Relaxed structures from a DFT study of an O vacancy in amorphous In-Ga-Zn oxide (In:Ga:Zn = 5:1:6)

They can include metastable forms and reference structures, such as a clean host or a free molecule. Learned potentials proposed many of the starting structures, and made any amorphous part.

A periodic cell (Ga6In30O89Zn36, charge +2), relaxed in r2SCAN:
161
Lattice="12.7547 0 0 0 12.7547 0 0 0 12.7547" pbc="T T T"
O 10.332 0.969 0.001
O 9.991 4.043 0.003
In 1.398 11.562 0.048
Zn 12.497 8.356 0.14
Zn 4.885 10.142 0.154
O 7.231 0.756 0.3
O 2.089 0.97 0.273
In 8.699 2.34 0.314
Zn 10.271 6.044 0.442
O 0.897 4.289 0.504
Zn 9.792 9.414 0.573
O 6.888 3.418 0.653
In 11.781 3.391 0.803
O 3.346 11.178 1.068
In 6.511 5.322 1.302
O 7.012 7.423 1.442
O 9.238 11.144 1.431
Zn 3.417 5.974 1.465
O 6.302 10.169 1.522
O 4.698 1.148 1.61
O 9.97 7.696 1.629
O 0.081 12.082 1.664
O 0.444 7.624 1.793
O 3.616 8.06 1.799
In 10.602 0.314 1.929
Zn 0.694 5.587 1.933
In 1.259 1.204 2.192
O 12.054 1.925 2.201
In 6.658 0.872 2.304
O 11.563 5.137 2.264
O 8.816 1.648 2.411
O 4.786 5.035 2.469
In 5.473 8.584 2.616
Zn 7.965 10.404 2.721
O 2.287 2.854 2.772
In 4.339 2.945 2.767
O 8.002 5.054 2.802
Ga 3.135 11.094 2.899
O 2.242 5.802 3.064
In 8.424 7.07 3.079
In 11.533 7.639 3.086
In 1.987 7.917 3.363
O 1.713 10.002 3.41
In 12.644 11.096 3.464
O 6.198 2.444 3.642
O 7.239 12.02 3.59
O 2.375 12.69 3.561
In 8.186 3.204 3.785
O 10.706 12.342 3.822
O 11.363 9.565 3.921
O 4.484 10.305 3.907
O 6.103 7.123 4.016
Zn 1.749 4.069 4.14
Ga 11.225 4.778 4.074
O 8.223 8.985 4.091
O 10.216 6.474 4.301
Zn 8.778 0.052 4.519
O 10.051 3.558 4.631
In 4.428 5.846 4.595
O 0.296 7.433 4.617
O 3.647 3.946 4.875
O 0.098 4.557 4.943
Zn 5.957 11.219 4.862
O 3.371 7.678 4.963
Zn 9.71 9.883 5.069
Ga 1.909 0.042 5.351
O 0.287 11.833 5.439
O 8.33 1.705 5.459
Zn 12.535 9.011 5.621
Zn 11.192 12.484 5.705
In 6.638 7.783 5.899
In 3.48 9.536 5.911
O 9.362 11.569 6.001
O 1.816 1.708 6.058
Zn 0.466 6.12 6.078
Zn 10.019 2.422 6.23
Zn 10.084 7.013 6.191
O 5.708 9.603 6.198
O 6.197 12.462 6.302
Zn 3.385 2.827 6.435
O 10.747 8.864 6.405
O 2.999 11.616 6.361
O 1.373 9.354 6.641
O 5.164 6.358 6.674
In 6.667 1.76 6.789
O 6.593 3.815 6.833
O 8.228 6.851 6.838
O 11.278 1.148 6.936
O 11.529 6.156 7.106
Zn 8.19 4.812 7.277
Zn 7.951 11.873 7.273
Zn 4.48 12.451 7.297
Zn 0.355 1.84 7.369
Zn 1.216 11.139 7.487
O 4.599 1.599 7.64
O 9.72 3.754 7.591
O 1.704 6.48 7.601
Zn 3.561 7.026 7.615
Ga 11.238 4.641 8.027
O 3.438 3.881 8.053
O 0.061 3.611 8.245
Zn 5.823 9.766 8.199
O 0.61 0.032 8.329
In 5.479 4.878 8.281
Zn 1.084 8.243 8.309
O 3.992 8.869 8.3
Zn 10.914 8.966 8.258
O 7.543 0.748 8.474
Zn 11.351 12.625 8.55
Zn 1.803 4.75 8.597
O 7.509 10.563 8.598
Zn 8.013 7.212 8.905
O 4.806 11.4 8.9
O 7.581 5.328 9.133
O 1.424 10.13 9.228
O 10.856 10.802 9.16
Ga 4.01 2.361 9.297
O 4.183 6.246 9.42
O 9.582 8.174 9.458
O 12.305 8.213 9.46
O 10.726 1.18 9.821
Zn 8.829 1.171 9.897
O 10.922 4.99 9.875
In 6.351 12.352 9.949
Zn 1.553 0.227 10.017
O 5.155 3.715 10.018
O 6.732 8.222 9.97
In 3.339 10.322 9.964
O 2.386 1.961 10.059
Zn 4.894 7.864 10.086
In 8.939 10.128 10.088
Zn 12.451 3.68 10.219
O 1.543 4.611 10.54
Zn 10.961 7.061 10.45
In 12.466 10.127 10.521
In 8.947 4.588 10.642
O 5.05 1.175 10.7
O 8.332 12.097 10.774
O 8.107 2.694 10.96
O 2.79 11.934 11.16
O 0.003 12.21 11.244
In 4.02 5.25 11.26
Ga 11.556 0.862 11.406
O 4.118 9.027 11.466
O 12.555 2.429 11.666
In 5.964 2.761 11.715
O 8.953 6.382 11.727
Zn 0.868 5.801 11.896
O 5.666 11.553 11.862
In 1.989 2.857 11.986
In 7.277 7.614 11.991
O 8.246 9.511 12.039
O 11.182 9.482 12.034
O 11.917 6.612 12.122
O 5.777 6.07 12.161
O 1.224 9.521 12.225
In 4.145 0.247 12.533
O 3.942 3.529 12.473
O 2.673 6.43 12.472
Zn 2.724 8.378 12.734
In 7.665 11.5 12.722

A periodic cell (Ga6In30O89Zn36, charge +2), relaxed in r2SCAN:
161
Lattice="12.7547 0 0 0 12.7547 0 0 0 12.7547" pbc="T T T"
In 1.37 11.572 0.019
Zn 12.498 8.376 0.126
Zn 4.868 10.158 0.159
O 7.229 0.733 0.29
O 2.062 0.994 0.255
In 8.674 2.326 0.292
O 0.864 4.295 0.48
Zn 10.264 6.045 0.462
Zn 9.793 9.43 0.565
O 6.859 3.391 0.682
In 11.753 3.388 0.772
O 3.311 11.199 1.051
In 6.499 5.311 1.317
O 6.989 7.422 1.45
O 9.223 11.155 1.425
Zn 3.399 5.961 1.455
O 6.297 10.169 1.512
O 4.677 1.164 1.63
O 9.942 7.718 1.638
O 0.081 12.078 1.655
O 0.409 7.65 1.789
O 3.599 8.066 1.785
In 10.574 0.302 1.905
Zn 0.639 5.604 1.899
In 1.232 1.226 2.173
O 12.025 1.922 2.166
O 11.514 5.144 2.228
In 6.647 0.89 2.289
O 8.799 1.654 2.401
O 4.771 5.05 2.486
In 5.453 8.586 2.602
Zn 7.954 10.418 2.721
O 2.271 2.86 2.778
In 4.324 2.957 2.801
O 7.993 5.064 2.806
Ga 3.103 11.132 2.872
O 2.191 5.799 3.015
In 8.4 7.086 3.092
In 11.504 7.679 3.089
In 1.963 7.909 3.325
O 1.731 10.013 3.48
In 12.64 11.12 3.467
O 2.336 12.713 3.548
O 7.23 12.039 3.578
O 6.187 2.449 3.653
In 8.178 3.211 3.778
O 10.708 12.368 3.809
O 11.352 9.598 3.928
O 4.471 10.352 3.852
O 6.115 7.154 4.023
Zn 1.73 4.104 4.118
Ga 11.203 4.8 4.053
O 8.208 9.009 4.112
O 10.201 6.492 4.297
Zn 8.769 0.075 4.505
O 10.046 3.566 4.613
In 4.455 5.867 4.615
O 0.281 7.458 4.605
Zn 5.937 11.251 4.837
O 3.634 3.977 4.868
O 0.078 4.59 4.919
O 3.365 7.684 4.906
Zn 9.698 9.914 5.088
Ga 1.884 0.081 5.342
O 0.273 11.859 5.44
O 8.317 1.725 5.458
Zn 12.529 9.033 5.62
In 3.406 9.595 5.739
Zn 11.178 12.513 5.694
In 6.643 7.861 5.899
O 9.356 11.612 5.99
O 1.795 1.742 6.054
Zn 0.453 6.147 6.066
O 5.602 9.634 6.14
Zn 10.009 2.441 6.219
Zn 10.07 7.033 6.191
O 2.983 11.652 6.335
O 6.171 12.485 6.284
Zn 3.363 2.856 6.425
O 10.745 8.88 6.402
O 1.383 9.377 6.621
O 5.16 6.417 6.676
In 6.643 1.778 6.77
O 6.565 3.837 6.819
O 8.209 6.873 6.827
O 11.262 1.17 6.934
O 11.522 6.18 7.101
Zn 8.167 4.832 7.261
Zn 7.917 11.869 7.264
Zn 4.46 12.474 7.284
Zn 0.334 1.858 7.37
Zn 1.218 11.161 7.478
O 4.573 1.623 7.642
O 9.701 3.781 7.571
O 1.71 6.524 7.58
Zn 3.565 7.104 7.624
O 3.416 3.92 8.035
Ga 11.22 4.661 8.014
Zn 5.791 9.832 8.131
O 0.048 3.639 8.226
O 0.585 0.047 8.317
In 5.465 4.915 8.27
Zn 1.082 8.276 8.302
Zn 10.895 8.973 8.258
O 7.608 10.325 8.343
O 4.038 8.889 8.408
O 7.489 0.732 8.464
Zn 11.322 12.615 8.531
Zn 1.783 4.797 8.576
Zn 8.006 7.219 8.895
O 4.824 11.439 8.899
O 7.569 5.334 9.124
O 1.417 10.152 9.214
O 10.816 10.801 9.155
Ga 3.961 2.414 9.276
O 4.195 6.283 9.415
O 9.595 8.14 9.462
O 12.305 8.224 9.454
O 10.678 1.164 9.803
Zn 8.788 1.158 9.876
O 10.907 4.997 9.866
Zn 1.535 0.242 10
O 2.342 1.992 10.031
O 5.124 3.746 9.998
O 6.787 8.223 10.036
In 8.84 10.074 10.026
In 3.336 10.336 9.973
In 6.254 12.471 9.999
Zn 4.938 7.914 10.062
Zn 12.444 3.698 10.198
Zn 10.968 7.053 10.441
O 1.523 4.641 10.517
In 12.437 10.141 10.501
In 8.932 4.591 10.641
O 4.981 1.242 10.741
O 8.227 12.045 10.692
O 8.063 2.695 10.944
O 2.776 11.96 11.143
In 4.003 5.297 11.246
O 12.739 12.223 11.22
Ga 11.53 0.867 11.379
O 4.13 9.041 11.476
O 12.528 2.434 11.635
In 5.923 2.839 11.715
O 8.943 6.365 11.758
Zn 0.851 5.819 11.881
O 5.62 11.59 11.877
In 1.968 2.88 11.964
In 7.28 7.603 12.023
O 8.252 9.516 12.036
O 11.902 6.624 12.124
O 11.201 9.523 12.059
O 5.788 6.028 12.169
O 1.23 9.53 12.199
O 3.908 3.577 12.463
O 2.652 6.444 12.467
In 4.108 0.274 12.558
O 10.301 0.948 12.726
O 9.96 4.026 12.733
Zn 2.725 8.389 12.714
In 7.647 11.484 12.698

A periodic cell (Ga6In30O89Zn36, charge +2), relaxed in HSE06:
161
Lattice="12.7547 0 0 0 12.7547 0 0 0 12.7547" pbc="T T T"
In 1.378 11.563 0.012
Zn 12.511 8.377 0.118
O 2.069 1.009 0.242
Zn 4.866 10.185 0.173
O 7.261 0.737 0.297
In 8.684 2.335 0.282
O 0.866 4.288 0.476
Zn 10.293 6.044 0.454
O 6.882 3.415 0.647
Zn 9.802 9.448 0.559
In 11.768 3.377 0.766
O 3.304 11.214 1.057
In 6.502 5.304 1.337
O 9.203 11.161 1.418
Zn 3.396 5.961 1.453
O 7.002 7.405 1.464
O 6.279 10.128 1.528
O 4.699 1.193 1.599
O 9.961 7.725 1.643
O 0.127 12.068 1.659
O 0.394 7.654 1.799
O 3.596 8.062 1.792
In 10.559 0.337 1.917
Zn 0.617 5.611 1.889
O 12.05 1.907 2.139
In 1.253 1.219 2.155
O 11.505 5.123 2.213
In 6.654 0.906 2.272
O 8.802 1.679 2.389
O 4.767 5.044 2.481
In 5.45 8.554 2.596
Zn 7.927 10.423 2.707
O 2.291 2.831 2.795
In 4.329 2.961 2.795
O 7.975 5.078 2.836
Ga 3.092 11.131 2.87
O 2.176 5.797 2.995
In 8.42 7.092 3.078
In 11.504 7.701 3.1
In 1.952 7.899 3.315
O 1.737 10.004 3.499
In 12.65 11.127 3.456
O 2.34 12.713 3.544
O 6.197 2.466 3.611
O 7.206 12.054 3.562
In 8.181 3.215 3.768
O 10.691 12.369 3.79
O 11.371 9.613 3.927
O 4.457 10.364 3.853
Ga 11.201 4.8 4.038
O 6.082 7.156 4.033
Zn 1.736 4.103 4.103
O 8.22 9.002 4.084
O 10.212 6.495 4.285
Zn 8.736 0.072 4.516
O 10.049 3.557 4.584
In 4.434 5.874 4.618
O 0.28 7.468 4.602
Zn 5.915 11.266 4.831
O 3.634 3.994 4.872
O 0.077 4.603 4.895
O 3.35 7.685 4.888
Zn 9.697 9.907 5.08
Ga 1.884 0.084 5.333
O 0.272 11.874 5.409
O 8.297 1.735 5.456
Zn 12.535 9.042 5.617
In 3.376 9.605 5.677
Zn 11.174 12.518 5.667
In 6.603 7.835 5.907
O 9.342 11.607 5.977
O 1.803 1.736 6.057
Zn 0.439 6.15 6.064
O 5.566 9.605 6.139
Zn 10.004 2.445 6.203
Zn 10.061 7.037 6.184
O 2.982 11.654 6.326
O 6.17 12.479 6.29
Zn 3.365 2.864 6.429
O 10.747 8.88 6.4
O 1.393 9.389 6.622
O 5.142 6.403 6.681
In 6.655 1.766 6.804
O 8.188 6.883 6.821
O 11.252 1.159 6.921
O 6.558 3.815 6.856
O 11.51 6.177 7.097
Zn 8.155 4.83 7.274
Zn 7.914 11.845 7.274
Zn 4.456 12.478 7.289
Zn 0.324 1.85 7.352
O 9.704 3.794 7.537
Zn 1.248 11.165 7.493
O 4.581 1.624 7.65
O 1.713 6.529 7.591
Zn 3.572 7.103 7.664
O 3.418 3.918 8.046
Ga 11.214 4.66 8.006
Zn 5.758 9.854 8.112
O 0.032 3.634 8.213
O 0.584 0.044 8.32
In 5.462 4.905 8.278
Zn 1.089 8.285 8.304
Zn 10.874 8.996 8.26
O 7.59 10.302 8.349
O 7.482 0.713 8.477
O 4.047 8.876 8.476
Zn 11.328 12.621 8.543
Zn 1.777 4.793 8.579
Zn 8.007 7.214 8.906
O 4.809 11.447 8.915
O 7.579 5.33 9.133
O 1.422 10.161 9.232
O 10.799 10.802 9.171
Ga 3.968 2.421 9.278
O 4.229 6.271 9.44
O 12.304 8.249 9.441
O 9.595 8.139 9.471
O 10.67 1.144 9.824
Zn 8.779 1.147 9.891
O 10.89 4.991 9.854
Zn 1.535 0.245 10.009
O 2.364 1.984 10.04
O 5.142 3.736 9.998
In 8.807 10.052 10.029
In 3.332 10.33 9.994
In 6.238 12.467 10.012
Zn 4.956 7.922 10.087
O 6.809 8.199 10.08
Zn 12.429 3.686 10.188
Zn 10.998 7.046 10.412
O 1.484 4.619 10.507
In 12.426 10.148 10.498
In 8.932 4.593 10.649
O 8.202 12.025 10.684
O 4.997 1.244 10.759
O 8.073 2.701 10.943
O 2.783 11.957 11.152
O 12.744 12.219 11.226
In 4.047 5.303 11.264
Ga 11.532 0.86 11.393
O 4.14 9.059 11.491
O 12.529 2.425 11.631
In 5.931 2.838 11.713
O 8.932 6.335 11.788
In 1.968 2.889 11.947
Zn 0.869 5.81 11.875
O 5.632 11.616 11.906
In 7.302 7.592 12.049
O 8.252 9.518 12.041
O 11.919 6.631 12.106
O 11.228 9.551 12.078
O 5.787 6.046 12.208
O 1.244 9.53 12.201
O 3.906 3.58 12.434
O 2.667 6.437 12.452
In 4.101 0.287 12.557
O 10.304 0.941 12.737
O 9.985 4.004 12.726
Zn 2.739 8.381 12.708
In 7.663 11.495 12.689

A periodic cell (Ga6In30O89Zn36), relaxed in r2SCAN:
161
Lattice="12.7547 0 0 0 12.7547 0 0 0 12.7547" pbc="T T T"
In 7.503 11.271 0.038
In 1.264 11.657 0.046
O 10.503 0.952 0.103
Zn 12.441 8.433 0.052
O 7.502 0.585 0.245
O 2 1.078 0.302
In 8.838 2.292 0.25
Zn 4.632 10.134 0.396
O 0.942 4.334 0.473
Zn 10.355 5.918 0.491
Zn 9.758 9.325 0.591
O 6.925 3.164 0.777
In 11.879 3.194 0.956
O 3.147 11.385 1.085
O 6.895 7.232 1.425
Zn 3.04 4.613 1.476
In 6.458 5.084 1.477
O 9.087 10.976 1.538
O 9.95 7.642 1.637
O 3.577 8.588 1.581
O 12.596 12.124 1.621
O 4.721 1.149 1.742
O 0.343 7.744 1.73
O 6.212 10.014 1.666
Zn 0.546 5.756 1.78
In 10.369 12.651 1.868
In 6.77 1.096 2.101
In 0.992 1.479 2.145
O 11.52 5.089 2.197
O 8.972 1.651 2.362
O 4.746 4.827 2.605
In 5.362 8.315 2.599
O 2.379 2.981 2.73
O 8.173 4.997 2.716
O 2.163 5.821 2.841
Zn 7.68 10.438 2.94
Ga 2.929 11.262 2.877
In 8.414 7.04 3.059
In 11.514 7.863 3.125
In 2.045 7.962 3.073
In 4.383 2.665 3.332
O 1.668 10.036 3.468
O 7.207 12.25 3.509
O 1.805 12.727 3.546
O 6.438 2.523 3.629
O 11.184 9.814 3.638
In 12.669 11.318 3.581
In 8.389 3.187 3.775
O 10.815 12.649 3.878
Ga 11.261 4.898 4.049
O 6.323 6.963 4.016
O 4.331 10.878 3.959
Zn 1.767 4.224 4.124
O 8.175 8.942 4.183
O 10.261 6.545 4.28
O 3.792 7.886 4.306
Zn 8.76 0.134 4.529
O 10.231 3.547 4.614
In 4.54 5.856 4.582
O 0.383 7.661 4.55
Zn 5.528 12.308 4.553
O 4.236 1.117 4.807
O 0.134 4.755 4.902
O 3.579 4.08 4.991
Zn 9.74 9.894 5.004
Ga 2.552 0.472 5.199
O 8.378 1.764 5.538
Zn 12.725 9.248 5.631
In 3.502 9.707 5.553
O 12.707 11.262 5.736
In 6.705 7.934 5.829
Zn 11.082 12.298 5.845
O 9.241 11.547 5.924
O 1.762 1.882 6.03
Zn 0.49 6.335 6.024
Zn 10.096 2.424 6.237
Zn 10.088 7.092 6.18
O 5.504 9.53 6.21
O 10.856 8.901 6.308
O 2.953 11.792 6.361
O 6.22 12.489 6.358
Zn 3.439 2.833 6.482
O 5.114 6.469 6.642
O 1.726 9.266 6.596
O 8.226 6.87 6.801
O 11.259 1.093 6.932
In 6.691 1.758 6.869
O 6.544 3.823 6.859
O 11.561 6.238 7.059
Zn 8.159 4.831 7.223
Zn 0.332 1.824 7.318
Zn 1.253 11.256 7.329
Zn 7.823 11.717 7.26
Zn 4.495 12.471 7.349
O 9.731 3.83 7.51
O 1.762 6.549 7.562
Zn 3.605 7.199 7.701
O 4.627 1.616 7.777
Ga 11.262 4.702 7.931
O 3.444 3.939 8.069
Zn 5.734 9.857 8.119
O 0.038 3.635 8.162
Zn 10.902 9.012 8.185
O 0.571 0.104 8.332
In 5.447 4.952 8.265
Zn 1.165 8.358 8.281
O 7.615 10.125 8.302
Zn 1.771 4.8 8.509
O 7.449 0.643 8.566
O 4.041 8.912 8.584
Zn 11.342 12.612 8.567
Zn 8.017 7.206 8.847
O 4.838 11.461 8.985
O 7.594 5.308 9.099
O 1.391 10.266 9.132
O 10.771 10.795 9.134
Ga 3.98 2.451 9.32
O 4.289 6.33 9.45
O 9.632 8.108 9.4
O 12.342 8.256 9.388
O 10.93 5.03 9.789
Zn 8.745 1.015 9.94
O 10.616 1.12 9.857
Zn 1.553 0.221 9.962
O 2.377 1.972 10.021
O 5.087 3.793 10.044
In 3.28 10.38 10.025
Zn 12.405 3.713 10.148
Zn 4.981 8.014 10.12
O 6.854 8.077 10.138
In 8.789 9.963 10.067
In 6.179 12.493 10.186
O 1.46 4.614 10.439
Zn 11.002 7.065 10.403
In 12.419 10.162 10.451
In 8.997 4.572 10.569
O 8.135 11.878 10.75
O 5.023 1.334 10.943
O 8.118 2.701 10.949
O 2.748 12.022 11.183
O 12.723 12.224 11.182
In 4.037 5.398 11.3
Ga 11.564 0.881 11.383
O 4.114 9.097 11.493
O 12.545 2.448 11.566
In 6.026 3.033 11.709
Zn 0.866 5.834 11.8
O 9.054 6.278 11.759
In 1.915 2.882 11.867
O 11.104 9.555 11.995
O 11.925 6.648 12.088
In 7.321 7.38 12.07
O 8.205 9.369 12.1
O 1.165 9.607 12.132
O 5.509 11.569 12.073
O 6.007 5.571 12.152
O 2.608 6.484 12.348
O 3.764 3.713 12.569
Zn 2.638 8.357 12.591
In 4.047 0.349 12.677
O 10.166 3.927 12.733

A periodic cell (Ga6In30O89Zn36), relaxed in HSE06:
161
Lattice="12.7547 0 0 0 12.7547 0 0 0 12.7547" pbc="T T T"
O 10.198 3.912 0.021
In 7.524 11.296 0.023
In 1.275 11.653 0.044
O 10.485 0.929 0.096
Zn 12.456 8.428 0.051
O 7.523 0.603 0.246
O 2.013 1.08 0.295
In 8.857 2.307 0.258
Zn 4.645 10.154 0.401
O 0.956 4.342 0.476
Zn 10.374 5.914 0.478
Zn 9.761 9.332 0.583
O 6.945 3.191 0.745
In 11.908 3.201 0.98
O 3.15 11.391 1.093
O 6.907 7.228 1.426
Zn 3.036 4.583 1.487
In 6.458 5.084 1.476
O 9.081 10.99 1.528
O 9.956 7.646 1.64
O 3.568 8.567 1.597
O 12.608 12.121 1.614
O 4.742 1.175 1.711
O 0.34 7.74 1.74
O 6.197 9.987 1.677
Zn 0.556 5.76 1.789
In 10.365 12.658 1.859
In 6.777 1.101 2.088
In 1.01 1.47 2.13
O 11.539 5.085 2.211
O 8.971 1.66 2.357
O 4.751 4.824 2.599
In 5.356 8.288 2.575
O 2.39 2.965 2.738
O 8.144 5.01 2.742
O 2.173 5.821 2.847
Zn 7.665 10.436 2.924
Ga 2.911 11.255 2.88
In 8.418 7.045 3.047
In 11.515 7.859 3.126
In 2.036 7.96 3.083
In 4.394 2.662 3.325
O 1.643 10.034 3.438
O 7.19 12.253 3.491
O 1.804 12.73 3.542
O 6.446 2.533 3.589
In 12.66 11.316 3.563
O 11.198 9.799 3.65
In 8.389 3.188 3.76
O 10.807 12.636 3.851
O 6.291 6.97 4.003
O 4.299 10.888 3.981
Zn 1.773 4.217 4.125
Ga 11.264 4.895 4.053
O 8.172 8.929 4.164
O 10.265 6.544 4.271
O 3.768 7.883 4.319
Zn 8.731 0.134 4.53
O 10.222 3.546 4.597
In 4.516 5.861 4.566
O 0.378 7.66 4.551
Zn 5.522 12.314 4.553
O 4.236 1.123 4.79
O 0.137 4.753 4.901
O 3.59 4.083 4.986
Zn 9.735 9.88 5.002
Ga 2.558 0.475 5.188
O 8.359 1.769 5.533
Zn 12.716 9.261 5.611
In 3.502 9.705 5.556
O 12.703 11.271 5.712
In 6.675 7.9 5.819
Zn 11.077 12.308 5.815
O 9.234 11.545 5.908
O 1.774 1.878 6.03
Zn 0.478 6.334 6.03
Zn 10.082 2.425 6.227
Zn 10.085 7.096 6.172
O 5.49 9.491 6.224
O 10.85 8.902 6.319
O 2.957 11.805 6.359
O 6.219 12.494 6.363
Zn 3.443 2.841 6.482
O 5.11 6.442 6.634
O 1.725 9.285 6.588
O 8.21 6.883 6.795
O 11.25 1.087 6.922
In 6.702 1.749 6.897
O 6.543 3.802 6.898
O 11.546 6.23 7.059
Zn 8.148 4.839 7.226
Zn 0.325 1.818 7.3
Zn 1.254 11.266 7.316
Zn 7.823 11.705 7.255
Zn 4.494 12.481 7.356
O 9.726 3.839 7.488
O 1.763 6.555 7.573
Zn 3.619 7.174 7.717
O 4.632 1.622 7.785
Ga 11.252 4.697 7.93
O 3.445 3.937 8.082
Zn 5.721 9.854 8.123
O 0.019 3.629 8.157
Zn 10.894 9.031 8.195
O 0.575 0.107 8.333
In 5.446 4.938 8.276
Zn 1.181 8.373 8.282
O 7.602 10.138 8.331
Zn 1.763 4.798 8.519
O 7.447 0.643 8.58
O 4.032 8.898 8.609
Zn 11.354 12.626 8.58
Zn 8.009 7.224 8.852
O 4.831 11.458 8.992
O 7.592 5.322 9.096
O 1.396 10.276 9.143
O 10.771 10.801 9.154
Ga 3.983 2.458 9.321
O 9.627 8.119 9.415
O 12.345 8.278 9.381
O 4.312 6.309 9.462
O 10.905 5.02 9.784
O 10.62 1.111 9.876
Zn 1.554 0.223 9.972
Zn 8.747 1.019 9.954
O 2.402 1.962 10.043
In 3.277 10.379 10.031
Zn 12.381 3.692 10.145
O 5.104 3.779 10.056
Zn 4.971 8.008 10.139
In 8.79 9.971 10.072
O 6.844 8.066 10.161
In 6.175 12.479 10.183
O 1.417 4.586 10.432
Zn 11.028 7.067 10.379
In 12.421 10.166 10.458
In 8.975 4.59 10.552
O 8.124 11.879 10.747
O 5.044 1.319 10.952
O 8.14 2.72 10.954
O 2.757 12.014 11.19
O 12.731 12.222 11.191
In 4.068 5.395 11.318
Ga 11.569 0.875 11.401
O 4.122 9.124 11.5
O 12.548 2.439 11.577
In 6.047 2.998 11.7
Zn 0.879 5.828 11.789
O 9.03 6.247 11.781
In 1.909 2.886 11.861
O 11.124 9.563 12.009
O 11.934 6.65 12.073
In 7.332 7.385 12.079
O 8.206 9.383 12.094
O 1.17 9.613 12.136
O 5.532 11.588 12.09
O 5.998 5.609 12.174
O 2.615 6.508 12.275
O 3.748 3.719 12.556
Zn 2.657 8.367 12.594
In 4.049 0.35 12.675

A periodic cell (Ga6In30O89Zn36), relaxed in r2SCAN:
161
Lattice="12.7547 0 0 0 12.7547 0 0 0 12.7547" pbc="T T T"
In 1.343 11.612 0.026
O 7.302 0.865 0.101
Zn 12.493 8.427 0.07
Zn 4.968 10.117 0.107
O 2.055 1.022 0.242
In 8.826 2.408 0.227
O 0.942 4.321 0.498
Zn 10.301 6.097 0.453
O 6.948 3.406 0.645
Zn 9.808 9.486 0.598
In 11.805 3.439 0.757
O 3.311 11.29 0.998
In 6.403 5.247 1.425
O 9.225 11.238 1.41
Zn 3.062 4.607 1.5
O 6.952 7.385 1.499
O 4.754 1.251 1.551
O 9.97 7.744 1.601
O 6.237 10.169 1.566
O 12.712 12.018 1.593
Zn 0.549 5.764 1.769
O 0.406 7.753 1.772
In 10.656 0.267 1.884
O 3.605 8.657 1.886
In 6.761 1.148 2.09
In 1.228 1.287 2.149
O 12.042 1.969 2.124
O 11.496 5.153 2.184
O 8.915 1.766 2.297
O 4.756 4.867 2.639
Ga 3.295 10.461 2.59
O 2.366 2.94 2.719
In 5.599 8.563 2.747
Zn 7.865 10.586 2.712
O 8.057 5.087 2.768
O 2.135 5.716 2.877
In 8.419 7.107 3.103
In 11.505 7.834 3.097
In 4.365 2.634 3.313
In 1.993 7.769 3.275
O 7.188 12.284 3.425
O 6.399 2.531 3.631
O 1.834 9.951 3.627
In 0.006 11.297 3.595
O 11.325 9.765 3.737
O 1.6 12.712 3.679
In 8.336 3.256 3.764
O 8.253 9.092 3.887
O 10.718 12.544 3.866
Ga 11.248 4.882 4.034
O 4.564 10.43 3.981
Zn 1.748 4.128 4.163
O 6.243 7.159 4.18
O 10.245 6.549 4.259
Zn 8.768 0.115 4.457
Zn 5.518 12.164 4.463
O 4.216 0.914 4.608
In 4.563 5.819 4.627
O 0.294 7.584 4.602
O 10.141 3.624 4.661
O 3.503 7.708 4.755
O 0.109 4.691 4.905
Zn 9.698 9.909 4.935
O 3.593 3.996 4.983
Ga 2.526 0.426 5.166
O 8.359 1.743 5.466
In 3.116 9.68 5.488
Zn 12.509 9.219 5.622
O 12.652 11.243 5.76
Zn 11.07 12.322 5.802
O 9.225 11.543 5.906
O 1.824 1.847 6.073
Zn 0.444 6.261 6.063
Zn 10.047 2.422 6.233
Zn 10.008 7.035 6.176
In 6.494 7.95 6.157
O 10.683 8.874 6.313
O 2.914 11.693 6.302
O 6.183 12.394 6.291
Zn 3.429 2.854 6.543
O 5.079 6.305 6.711
O 1.465 9.244 6.666
In 6.655 1.721 6.763
O 8.19 6.771 6.815
O 11.27 1.113 6.889
O 6.534 3.772 6.898
O 11.502 6.206 7.058
Zn 8.142 4.8 7.247
Zn 7.872 11.784 7.216
Zn 0.337 1.827 7.303
Zn 1.157 11.222 7.347
Zn 4.453 12.429 7.275
O 9.7 3.769 7.577
O 1.704 6.476 7.604
O 4.608 1.571 7.711
Zn 3.551 7.078 7.671
Ga 11.221 4.679 7.955
Zn 5.783 9.734 8.002
O 0.021 3.623 8.179
O 3.465 3.883 8.163
Zn 10.899 9.002 8.17
O 0.598 0.098 8.325
Zn 1.095 8.268 8.316
In 5.463 4.876 8.359
O 7.526 0.719 8.45
O 4.041 8.835 8.465
Zn 11.363 12.636 8.524
Zn 1.778 4.738 8.568
O 7.405 10.581 8.642
Zn 7.992 7.217 8.852
O 4.781 11.361 8.85
O 7.552 5.327 9.136
O 10.819 10.815 9.106
O 1.388 10.223 9.164
Ga 4.05 2.351 9.356
O 9.578 8.191 9.373
O 12.286 8.248 9.416
O 4.233 6.268 9.484
Zn 8.83 1.155 9.826
O 10.725 1.215 9.773
O 10.91 5.056 9.806
In 6.345 12.291 9.9
Zn 1.577 0.199 9.962
In 3.3 10.311 9.953
O 2.406 1.94 10.053
Zn 4.984 7.933 10.057
O 6.837 8.179 10.091
In 8.894 10.078 10.083
O 5.128 3.73 10.162
Zn 12.365 3.706 10.154
Zn 10.939 7.109 10.442
O 1.415 4.592 10.483
In 12.439 10.169 10.456
In 8.963 4.657 10.598
O 5.068 1.173 10.706
O 8.363 12.079 10.718
O 8.179 2.734 10.885
O 2.796 11.952 11.146
O 12.748 12.234 11.192
Ga 11.552 0.879 11.353
In 4.093 5.377 11.368
O 4.142 9.046 11.475
O 12.518 2.466 11.622
In 6.12 2.696 11.683
O 9.049 6.456 11.686
Zn 0.919 5.876 11.812
In 1.925 2.878 11.87
O 5.706 11.59 11.872
O 11.139 9.512 11.966
O 11.955 6.651 12.107
In 7.325 7.587 12.079
O 8.241 9.539 12.087
O 5.91 5.976 12.218
O 1.234 9.562 12.186
O 2.64 6.499 12.444
In 4.133 0.267 12.549
O 3.733 3.722 12.614
O 10.052 4.107 12.647
O 10.346 0.939 12.703
Zn 2.743 8.372 12.725
In 7.718 11.576 12.672
